Relaxed structures from a DFT study of an adlayer of C6H6 on Si-terminated TiSi(210) (axes b < c < a)

They can include metastable forms and reference structures, such as a clean host or a free molecule. Learned potentials proposed many of the starting structures, and made any amorphous part.

A slab (C18H18Si32Ti32), relaxed in rev-vdW-DF2 with the first 36 atoms held:
100
Lattice="10.9641 0 0 -4.5495 8.8918 0 0 0 27.5" pbc="T T F"
Si -0.157 1.901 6
Si 4.657 3.206 6
Si -2.432 6.347 6
Si 2.382 7.652 6
Ti 2.087 3.151 6.142
Ti 6.984 4.295 6.142
Ti -0.188 7.597 6.142
Ti 4.709 8.741 6.142
Ti 1.447 0.019 6.636
Ti 6.344 1.162 6.636
Ti -0.828 4.465 6.636
Ti 4.069 5.608 6.636
Si 3.774 1.107 6.778
Si 8.588 2.413 6.778
Si 1.499 5.553 6.778
Si 6.313 6.859 6.778
Si 8.401 0.67 8.426
Si 2.251 1.975 8.426
Si 6.126 5.116 8.426
Si -0.024 6.421 8.426
Ti -0.319 1.92 8.568
Ti 4.578 3.064 8.568
Ti -2.594 6.366 8.568
Ti 2.303 7.51 8.568
Ti 7.73 3.234 9.062
Ti 1.663 4.377 9.062
Ti 5.455 7.68 9.062
Ti -0.612 8.823 9.062
Si 6.182 1.181 9.204
Si -0.907 4.322 9.204
Si 3.907 5.627 9.204
Si -3.182 8.768 9.204
Si -0.155 0.744 10.852
Si 3.72 3.885 10.852
Si -2.43 5.19 10.852
Si 1.445 8.331 10.852
Ti 8.231 0.694 11.035
Ti 2.175 1.819 11.036
Ti 5.958 5.138 11.038
Ti -0.102 6.271 11.047
Ti 5.321 2.001 11.499
Ti -0.742 3.139 11.491
Ti 3.045 6.447 11.51
Ti -3.018 7.587 11.499
Si 7.626 3.128 11.641
Si 1.521 4.348 11.632
Si 5.348 7.585 11.623
Si -0.757 8.8 11.662
Ti 3.603 3.913 13.347
Ti -2.484 5.074 13.341
Ti -0.2 0.62 13.354
Ti 1.324 8.35 13.354
Si 1.327 2.714 13.494
Si 6.187 3.917 13.524
Si -0.955 7.155 13.53
Si 3.912 8.373 13.521
Ti 7.875 1.908 13.832
Ti 0.686 5.266 13.807
Ti 5.596 6.342 13.755
Ti 2.936 0.811 13.886
Si 5.241 1.83 14.139
Si -0.915 3.188 14.119
Si 2.99 6.282 14.178
Si -3.215 7.586 14.156
H 0.425 6.118 16.036
H 8.715 1.998 16.084
H 3.47 1.761 16.335
H 1.14 2.61 16.547
C 2.669 1.085 16.657
C 7.813 1.83 16.701
H 7.253 3.917 16.7
C 1.365 1.575 16.808
H 3.578 8.588 16.837
H -1.552 4.847 16.857
C 0.515 5.453 16.914
H -0.567 8.276 16.888
C -1.585 8.653 17.006
C 7.028 2.92 17.087
C 7.516 0.543 17.161
H 2.613 5.874 17.179
C 0.368 0.75 17.331
C -0.611 4.788 17.407
H 10.323 1.139 17.475
C -2.586 7.832 17.532
C 1.736 5.365 17.586
C -3.879 8.329 17.696
H -2.351 6.806 17.82
C 5.94 2.722 17.938
C 6.432 0.349 18.018
H 6.304 7.686 18.111
H 5.312 3.568 18.228
C 5.648 1.439 18.406
H 1.643 8.239 18.38
C -0.519 4.043 18.583
C 1.826 4.616 18.761
H -1.398 3.518 18.964
H 4.793 1.283 19.066
C 0.7 3.958 19.26
H 2.78 4.541 19.288
H 0.775 3.366 20.174

A slab (C18H18Si32Ti32), relaxed in rev-vdW-DF2 with the first 36 atoms held:
100
Lattice="10.9641 0 0 -4.5495 8.8918 0 0 0 27.5" pbc="T T F"
Si -0.157 1.901 6
Si 4.657 3.206 6
Si -2.432 6.347 6
Si 2.382 7.652 6
Ti 2.087 3.151 6.142
Ti 6.984 4.295 6.142
Ti -0.188 7.597 6.142
Ti 4.709 8.741 6.142
Ti 1.447 0.019 6.636
Ti 6.344 1.162 6.636
Ti -0.828 4.465 6.636
Ti 4.069 5.608 6.636
Si 3.774 1.107 6.778
Si 8.588 2.413 6.778
Si 1.499 5.553 6.778
Si 6.313 6.859 6.778
Si 8.401 0.67 8.426
Si 2.251 1.975 8.426
Si 6.126 5.116 8.426
Si -0.024 6.421 8.426
Ti -0.319 1.92 8.568
Ti 4.578 3.064 8.568
Ti -2.594 6.366 8.568
Ti 2.303 7.51 8.568
Ti 7.73 3.234 9.062
Ti 1.663 4.377 9.062
Ti 5.455 7.68 9.062
Ti -0.612 8.823 9.062
Si 6.182 1.181 9.204
Si -0.907 4.322 9.204
Si 3.907 5.627 9.204
Si -3.182 8.768 9.204
Si -0.155 0.744 10.852
Si 3.72 3.885 10.852
Si -2.43 5.19 10.852
Si 1.445 8.331 10.852
Ti 8.23 0.694 11.032
Ti 2.172 1.824 11.045
Ti 5.959 5.136 11.039
Ti -0.101 6.266 11.036
Ti 5.322 1.998 11.502
Ti -0.739 3.143 11.502
Ti 3.047 6.452 11.501
Ti -3.02 7.584 11.507
Si 7.629 3.125 11.649
Si 5.35 7.583 11.619
Si -0.756 8.79 11.631
Si 1.52 4.359 11.657
Ti -0.201 0.622 13.348
Ti -2.488 5.066 13.347
Ti 1.317 8.349 13.346
Ti 3.599 3.911 13.351
Si 1.321 2.715 13.522
Si 6.18 3.915 13.52
Si -0.961 7.151 13.503
Si 3.909 8.373 13.502
Ti 2.934 0.808 13.791
Ti 5.599 6.346 13.751
Ti 7.869 1.906 13.86
Ti 0.686 5.272 13.884
Si 5.214 1.831 14.139
Si -0.922 3.169 14.146
Si 3.004 6.286 14.154
Si -3.209 7.601 14.173
H 7.18 0.942 16.069
H 2.266 1.391 16.084
H -0.556 5.367 16.149
C 7.839 1.613 16.643
H 6.456 3.273 16.562
C 0.423 5.61 16.588
H 1.056 3.545 16.679
H 0.031 7.735 16.658
H 9.396 0.132 16.864
C 7.411 2.91 16.948
C 1.315 4.579 16.913
C 0.732 6.938 16.913
C 2.658 0.922 17.003
C 9.066 1.141 17.127
H 4.369 2.227 17.111
H -3.485 8.365 17.11
C 3.812 1.428 17.605
C 2.514 4.879 17.567
C 1.923 7.229 17.576
C -2.597 8.769 17.602
C 8.211 3.736 17.742
H 3.206 4.077 17.826
H 2.159 8.259 17.845
C 9.853 1.962 17.933
C 2.814 6.2 17.895
H 7.889 4.756 17.967
C -1.541 3.258 18.239
H -0.154 1.601 18.315
H 3.75 6.434 18.41
C 4.255 0.897 18.817
C -2.149 8.235 18.811
H -0.916 3.903 18.859
H 5.16 1.292 19.285
H -2.696 7.413 19.28
C -1.001 8.746 19.42
H -0.649 8.323 20.363

A slab (C18H18Si32Ti32), relaxed in rev-vdW-DF2 with the first 36 atoms held:
100
Lattice="10.9641 0 0 -4.5495 8.8918 0 0 0 27.5" pbc="T T F"
Si -0.157 1.901 6
Si 4.657 3.206 6
Si -2.432 6.347 6
Si 2.382 7.652 6
Ti 2.087 3.151 6.142
Ti 6.984 4.295 6.142
Ti -0.188 7.597 6.142
Ti 4.709 8.741 6.142
Ti 1.447 0.019 6.636
Ti 6.344 1.162 6.636
Ti -0.828 4.465 6.636
Ti 4.069 5.608 6.636
Si 3.774 1.107 6.778
Si 8.588 2.413 6.778
Si 1.499 5.553 6.778
Si 6.313 6.859 6.778
Si 8.401 0.67 8.426
Si 2.251 1.975 8.426
Si 6.126 5.116 8.426
Si -0.024 6.421 8.426
Ti -0.319 1.92 8.568
Ti 4.578 3.064 8.568
Ti -2.594 6.366 8.568
Ti 2.303 7.51 8.568
Ti 7.73 3.234 9.062
Ti 1.663 4.377 9.062
Ti 5.455 7.68 9.062
Ti -0.612 8.823 9.062
Si 6.182 1.181 9.204
Si -0.907 4.322 9.204
Si 3.907 5.627 9.204
Si -3.182 8.768 9.204
Si -0.155 0.744 10.852
Si 3.72 3.885 10.852
Si -2.43 5.19 10.852
Si 1.445 8.331 10.852
Ti 8.231 0.694 11.035
Ti 2.175 1.819 11.036
Ti 5.958 5.138 11.038
Ti -0.102 6.271 11.047
Ti 5.321 2.001 11.5
Ti -0.742 3.139 11.492
Ti 3.046 6.448 11.509
Ti -3.018 7.587 11.5
Si 7.627 3.128 11.641
Si 1.522 4.348 11.633
Si 5.349 7.584 11.623
Si -0.757 8.799 11.661
Ti 3.603 3.911 13.347
Ti -2.484 5.074 13.342
Ti -0.2 0.62 13.353
Ti 1.324 8.351 13.354
Si 1.327 2.714 13.497
Si 6.187 3.917 13.523
Si -0.954 7.155 13.531
Si 3.913 8.373 13.518
Ti 7.876 1.907 13.833
Ti 0.687 5.267 13.808
Ti 5.597 6.343 13.754
Ti 2.936 0.811 13.883
Si 5.24 1.831 14.139
Si -0.915 3.189 14.122
Si 2.992 6.282 14.174
Si -3.214 7.587 14.157
H 0.461 6.143 16.021
H 8.733 1.92 16.068
H 3.526 1.659 16.359
H 1.236 2.618 16.542
C 2.691 1.026 16.682
C 7.827 1.784 16.687
H 7.333 3.888 16.674
C 1.41 1.576 16.814
H 3.529 8.536 16.836
H -1.53 4.901 16.854
C 0.544 5.479 16.902
H -0.625 8.162 16.949
C 7.076 2.9 17.066
C -1.626 8.586 17.052
C 7.492 0.509 17.155
H 2.648 5.879 17.16
C 0.371 0.801 17.333
C -0.588 4.83 17.4
H -0.62 1.237 17.463
C 1.766 5.381 17.572
C -2.668 7.816 17.573
C -3.941 8.372 17.714
C 5.982 2.741 17.917
H -2.485 6.784 17.875
C 6.403 0.354 18.013
H 6.208 7.771 18.124
H 5.379 3.606 18.202
C 5.651 1.47 18.392
H 1.585 8.254 18.383
C -0.501 4.088 18.579
C 1.851 4.636 18.749
H -1.386 3.576 18.965
H 4.791 1.344 19.053
C 0.718 3.993 19.253
H 2.805 4.553 19.274
H 0.788 3.403 20.169

A slab (C24H24Si32Ti32), relaxed in rev-vdW-DF2 with the first 36 atoms held:
112
Lattice="10.9641 0 0 -4.5495 8.8918 0 0 0 27.5" pbc="T T F"
Si -0.157 1.901 6
Si 4.657 3.206 6
Si -2.432 6.347 6
Si 2.382 7.652 6
Ti 2.087 3.151 6.142
Ti 6.984 4.295 6.142
Ti -0.188 7.597 6.142
Ti 4.709 8.741 6.142
Ti 1.447 0.019 6.636
Ti 6.344 1.162 6.636
Ti -0.828 4.465 6.636
Ti 4.069 5.608 6.636
Si 3.774 1.107 6.778
Si 8.588 2.413 6.778
Si 1.499 5.553 6.778
Si 6.313 6.859 6.778
Si 8.401 0.67 8.426
Si 2.251 1.975 8.426
Si 6.126 5.116 8.426
Si -0.024 6.421 8.426
Ti -0.319 1.92 8.568
Ti 4.578 3.064 8.568
Ti -2.594 6.366 8.568
Ti 2.303 7.51 8.568
Ti 7.73 3.234 9.062
Ti 1.663 4.377 9.062
Ti 5.455 7.68 9.062
Ti -0.612 8.823 9.062
Si 6.182 1.181 9.204
Si -0.907 4.322 9.204
Si 3.907 5.627 9.204
Si -3.182 8.768 9.204
Si -0.155 0.744 10.852
Si 3.72 3.885 10.852
Si -2.43 5.19 10.852
Si 1.445 8.331 10.852
Ti 8.234 0.69 11.037
Ti 2.171 1.828 11.039
Ti 5.959 5.136 11.037
Ti -0.104 6.274 11.039
Ti 5.326 2.002 11.507
Ti -0.741 3.145 11.505
Ti 3.051 6.448 11.507
Ti -3.016 7.591 11.505
Si 7.634 3.124 11.641
Si 1.517 4.363 11.64
Si 5.36 7.57 11.64
Si -0.757 8.809 11.64
Ti -0.21 0.63 13.343
Ti 3.594 3.912 13.343
Ti -2.485 5.076 13.343
Ti 1.319 8.357 13.343
Si 1.306 2.73 13.488
Si 6.184 3.907 13.486
Si -0.969 7.176 13.487
Si 3.91 8.353 13.486
Ti 2.937 0.838 13.837
Ti 7.879 1.89 13.833
Ti 0.663 5.284 13.837
Ti 5.604 6.336 13.833
Si 5.244 1.833 14.17
Si -0.93 3.183 14.168
Si 2.969 6.279 14.17
Si -3.205 7.629 14.168
H 7.738 0.538 15.861
H 1.756 1.507 15.854
H 5.466 4.984 15.861
H -0.519 5.952 15.855
H 10.123 0.325 16.55
H 2.987 3.558 16.55
H 7.85 4.774 16.552
H 0.712 8.003 16.551
C 2.404 1.485 16.749
C 0.128 5.93 16.749
C 8.103 1.069 16.758
C 5.829 5.515 16.759
C 9.431 0.911 17.163
H 6.164 1.906 17.212
C 3.056 2.652 17.159
H -0.334 3.868 17.196
C 7.157 5.359 17.165
H 3.889 6.349 17.212
C 0.781 7.097 17.16
H -2.607 8.315 17.197
C 2.461 0.327 17.526
C 7.201 1.794 17.539
C 0.185 4.771 17.526
C 4.926 6.238 17.539
C 9.86 1.484 18.36
C 3.773 2.657 18.355
C 7.584 5.932 18.363
C 1.498 7.101 18.356
C 3.18 0.335 18.724
H -0.067 1.359 18.68
C 7.633 2.366 18.738
H 4.282 3.569 18.678
C 0.904 4.779 18.723
H -2.342 5.809 18.683
C 5.355 6.811 18.738
H 2.008 8.013 18.678
C 3.834 1.497 19.135
C 8.959 2.211 19.145
C 1.559 5.941 19.135
C 6.682 6.658 19.147
H 6.935 2.943 19.348
H 0.962 3.873 19.33
H 4.657 7.388 19.348
H -1.312 8.321 19.33
H 4.402 1.499 20.068
H 9.297 2.666 20.079
H 2.127 5.943 20.068
H 7.018 7.114 20.082

A slab (C24H24Si32Ti32), relaxed in rev-vdW-DF2 with the first 36 atoms held:
112
Lattice="10.9641 0 0 -4.5495 8.8918 0 0 0 27.5" pbc="T T F"
Si -0.157 1.901 6
Si 4.657 3.206 6
Si -2.432 6.347 6
Si 2.382 7.652 6
Ti 2.087 3.151 6.142
Ti 6.984 4.295 6.142
Ti -0.188 7.597 6.142
Ti 4.709 8.741 6.142
Ti 1.447 0.019 6.636
Ti 6.344 1.162 6.636
Ti -0.828 4.465 6.636
Ti 4.069 5.608 6.636
Si 3.774 1.107 6.778
Si 8.588 2.413 6.778
Si 1.499 5.553 6.778
Si 6.313 6.859 6.778
Si 8.401 0.67 8.426
Si 2.251 1.975 8.426
Si 6.126 5.116 8.426
Si -0.024 6.421 8.426
Ti -0.319 1.92 8.568
Ti 4.578 3.064 8.568
Ti -2.594 6.366 8.568
Ti 2.303 7.51 8.568
Ti 7.73 3.234 9.062
Ti 1.663 4.377 9.062
Ti 5.455 7.68 9.062
Ti -0.612 8.823 9.062
Si 6.182 1.181 9.204
Si -0.907 4.322 9.204
Si 3.907 5.627 9.204
Si -3.182 8.768 9.204
Si -0.155 0.744 10.852
Si 3.72 3.885 10.852
Si -2.43 5.19 10.852
Si 1.445 8.331 10.852
Ti 8.234 0.691 11.038
Ti 2.17 1.829 11.038
Ti 5.959 5.137 11.038
Ti -0.105 6.275 11.038
Ti 5.326 2.003 11.506
Ti -0.742 3.146 11.505
Ti 3.052 6.449 11.507
Ti -3.017 7.592 11.505
Si 7.634 3.125 11.642
Si 1.517 4.365 11.639
Si 5.359 7.571 11.642
Si -0.758 8.811 11.639
Ti -0.211 0.633 13.343
Ti 3.593 3.914 13.343
Ti -2.486 5.079 13.343
Ti 1.319 8.36 13.343
Si 1.305 2.733 13.485
Si 6.184 3.911 13.488
Si -0.97 7.179 13.485
Si 3.909 8.356 13.488
Ti 2.936 0.841 13.833
Ti 7.879 1.894 13.837
Ti 0.661 5.287 13.834
Ti 5.604 6.34 13.836
Si 5.241 1.837 14.168
Si -0.93 3.188 14.169
Si 2.967 6.282 14.169
Si -3.205 7.633 14.169
H 7.727 0.567 15.849
H 1.746 1.528 15.86
H 5.456 5.015 15.852
H -0.531 5.972 15.857
H 10.11 0.369 16.549
H 2.961 3.598 16.529
H 0.682 8.043 16.525
H 7.839 4.82 16.552
C 8.088 1.112 16.74
C 5.816 5.559 16.743
C 2.395 1.523 16.753
C 0.118 5.967 16.75
C 3.04 2.699 17.148
C 0.763 7.144 17.144
C 9.415 0.96 17.154
H 6.146 1.949 17.179
H -0.322 3.906 17.222
C 7.143 5.409 17.157
H 3.872 6.392 17.183
H -2.596 8.354 17.223
C 2.466 0.373 17.541
C 7.181 1.842 17.511
C 0.19 4.818 17.539
C 4.908 6.286 17.515
C 9.837 1.544 18.348
C 3.763 2.722 18.34
C 1.487 7.168 18.336
C 7.563 5.992 18.352
H 1.991 8.087 18.645
C 3.19 0.399 18.735
H -0.091 1.424 18.673
C 7.606 2.425 18.707
H 4.267 3.641 18.65
C 0.915 4.845 18.733
H -2.364 5.874 18.677
C 5.331 6.869 18.712
C 3.838 1.571 19.131
C 8.931 2.276 19.122
C 1.562 6.018 19.127
C 6.656 6.722 19.127
H 6.905 3.006 19.309
H 0.985 3.946 19.348
H 4.629 7.448 19.314
H -1.29 8.392 19.35
H 4.412 1.586 20.061
H 9.264 2.739 20.054
H 2.137 6.033 20.057
H 6.988 7.184 20.06

A slab (C24H24Si32Ti32), relaxed in rev-vdW-DF2 with the first 36 atoms held:
112
Lattice="10.9641 0 0 -4.5495 8.8918 0 0 0 27.5" pbc="T T F"
Si -0.157 1.901 6
Si 4.657 3.206 6
Si -2.432 6.347 6
Si 2.382 7.652 6
Ti 2.087 3.151 6.142
Ti 6.984 4.295 6.142
Ti -0.188 7.597 6.142
Ti 4.709 8.741 6.142
Ti 1.447 0.019 6.636
Ti 6.344 1.162 6.636
Ti -0.828 4.465 6.636
Ti 4.069 5.608 6.636
Si 3.774 1.107 6.778
Si 8.588 2.413 6.778
Si 1.499 5.553 6.778
Si 6.313 6.859 6.778
Si 8.401 0.67 8.426
Si 2.251 1.975 8.426
Si 6.126 5.116 8.426
Si -0.024 6.421 8.426
Ti -0.319 1.92 8.568
Ti 4.578 3.064 8.568
Ti -2.594 6.366 8.568
Ti 2.303 7.51 8.568
Ti 7.73 3.234 9.062
Ti 1.663 4.377 9.062
Ti 5.455 7.68 9.062
Ti -0.612 8.823 9.062
Si 6.182 1.181 9.204
Si -0.907 4.322 9.204
Si 3.907 5.627 9.204
Si -3.182 8.768 9.204
Si -0.155 0.744 10.852
Si 3.72 3.885 10.852
Si -2.43 5.19 10.852
Si 1.445 8.331 10.852
Ti 8.232 0.692 11.039
Ti 2.172 1.824 11.04
Ti 5.957 5.138 11.039
Ti -0.102 6.27 11.04
Ti 5.323 2.004 11.501
Ti -0.741 3.142 11.498
Ti 3.048 6.45 11.501
Ti -3.016 7.587 11.498
Si 7.625 3.134 11.64
Si 1.521 4.349 11.64
Si 5.351 7.58 11.64
Si -0.754 8.795 11.64
Ti -0.21 0.629 13.349
Ti 3.595 3.91 13.349
Ti -2.485 5.075 13.349
Ti 1.321 8.356 13.349
Si 1.319 2.716 13.531
Si 6.182 3.923 13.53
Si -0.956 7.162 13.531
Si 3.908 8.369 13.53
Ti 2.941 0.819 13.818
Ti 7.868 1.9 13.811
Ti 0.666 5.265 13.818
Ti 5.593 6.346 13.812
Si 5.229 1.837 14.141
Si -0.935 3.166 14.137
Si 2.955 6.283 14.141
Si -3.21 7.612 14.137
H 2.651 0.128 16.028
H 7.17 2.014 16.037
H 0.38 4.572 16.029
H 4.894 6.457 16.041
H 4.973 0.209 16.92
C 2.903 0.807 16.866
C 7.868 1.818 16.874
H 8.597 3.846 16.935
H 2.702 4.652 16.921
C 0.632 5.251 16.866
C 5.593 6.262 16.877
H 6.317 8.291 16.939
H 0.879 1.557 17.042
H 5.021 4.18 17.044
H -1.391 6.003 17.042
H 2.742 8.63 17.043
C 4.192 0.799 17.401
C 8.617 2.866 17.413
C 1.921 5.243 17.402
C 6.34 7.31 17.415
C 7.87 0.559 17.476
C 1.885 1.545 17.472
C 5.598 5.002 17.477
C -0.386 5.991 17.471
C 8.615 0.356 18.639
C 4.467 1.53 18.556
C 2.162 2.268 18.635
C 9.37 2.656 18.567
C 6.346 4.799 18.639
C 2.197 5.975 18.556
C -0.109 6.715 18.633
C 7.096 7.101 18.569
H 5.477 1.519 18.973
H -1.012 3.48 18.988
H 3.206 5.963 18.974
H -3.288 7.926 18.989
H 1.372 2.849 19.113
H 6.357 3.817 19.113
H -0.898 7.298 19.111
H 4.074 8.266 19.115
C 9.364 1.402 19.183
C 3.45 2.262 19.174
C 7.094 5.846 19.182
C 1.179 6.708 19.173
H 9.953 1.235 20.088
H 3.663 2.838 20.077
H 7.686 5.679 20.085
H 1.392 7.285 20.075

A slab (C24H24Si32Ti32), relaxed in rev-vdW-DF2 with the first 36 atoms held:
112
Lattice="10.9641 0 0 -4.5495 8.8918 0 0 0 27.5" pbc="T T F"
Si -0.157 1.901 6
Si 4.657 3.206 6
Si -2.432 6.347 6
Si 2.382 7.652 6
Ti 2.087 3.151 6.142
Ti 6.984 4.295 6.142
Ti -0.188 7.597 6.142
Ti 4.709 8.741 6.142
Ti 1.447 0.019 6.636
Ti 6.344 1.162 6.636
Ti -0.828 4.465 6.636
Ti 4.069 5.608 6.636
Si 3.774 1.107 6.778
Si 8.588 2.413 6.778
Si 1.499 5.553 6.778
Si 6.313 6.859 6.778
Si 8.401 0.67 8.426
Si 2.251 1.975 8.426
Si 6.126 5.116 8.426
Si -0.024 6.421 8.426
Ti -0.319 1.92 8.568
Ti 4.578 3.064 8.568
Ti -2.594 6.366 8.568
Ti 2.303 7.51 8.568
Ti 7.73 3.234 9.062
Ti 1.663 4.377 9.062
Ti 5.455 7.68 9.062
Ti -0.612 8.823 9.062
Si 6.182 1.181 9.204
Si -0.907 4.322 9.204
Si 3.907 5.627 9.204
Si -3.182 8.768 9.204
Si -0.155 0.744 10.852
Si 3.72 3.885 10.852
Si -2.43 5.19 10.852
Si 1.445 8.331 10.852
Ti 8.233 0.694 11.038
Ti 2.172 1.824 11.041
Ti 5.958 5.14 11.038
Ti -0.103 6.27 11.041
Ti 5.323 2.003 11.494
Ti -0.743 3.143 11.511
Ti 3.048 6.449 11.493
Ti -3.018 7.589 11.511
Si 7.631 3.131 11.64
Si 1.519 4.348 11.637
Si 5.356 7.577 11.639
Si -0.755 8.794 11.637
Ti 3.595 3.907 13.342
Ti 1.321 8.353 13.342
Ti -0.206 0.634 13.353
Ti -2.481 5.08 13.353
Si 1.312 2.728 13.538
Si 6.186 3.921 13.502
Si -0.963 7.174 13.538
Si 3.911 8.366 13.501
Ti 2.937 0.833 13.801
Ti 7.878 1.902 13.819
Ti 0.662 5.278 13.801
Ti 5.603 6.348 13.819
Si 5.243 1.836 14.124
Si 2.968 6.282 14.124
Si -0.931 3.184 14.184
Si -3.205 7.63 14.184
H 7.887 0.612 15.976
H 5.607 5.06 15.978
H 3.451 0.697 16.062
H 1.179 5.141 16.062
H 1.589 7.53 16.649
H 3.869 3.083 16.652
C 2.92 1.159 16.914
C 7.891 1.159 16.934
H 5.772 1.545 16.886
C 0.645 5.604 16.913
C 5.612 5.608 16.936
H 3.495 6.005 16.885
H 10.014 0.878 17.248
C 3.211 2.475 17.279
H 7.733 5.316 17.252
C 0.932 6.921 17.276
H -0.409 3.783 17.404
H -2.688 8.233 17.404
C 6.695 1.65 17.459
C 4.418 6.106 17.459
C 2.084 0.368 17.701
C 9.079 1.269 17.66
C -0.189 4.811 17.7
C 6.8 5.713 17.663
C 2.676 3 18.456
C 0.393 7.446 18.452
C 6.678 2.264 18.712
H 2.902 4.028 18.745
C 4.403 6.722 18.71
H 0.617 8.475 18.739
C 1.556 0.894 18.88
C 9.058 1.87 18.919
C -0.721 5.338 18.877
C 6.781 6.316 18.921
H 5.741 2.658 19.113
H 3.468 7.122 19.11
C 1.855 2.205 19.259
C -0.426 6.651 19.254
C 7.862 2.369 19.442
C 5.587 6.822 19.442
H 0.906 0.275 19.502
H -0.981 1.957 19.492
H -1.37 4.719 19.499
H -3.259 6.399 19.495
H 1.442 2.617 20.183
H -0.842 7.063 20.177
H 7.854 2.845 20.426
H 5.579 7.299 20.425
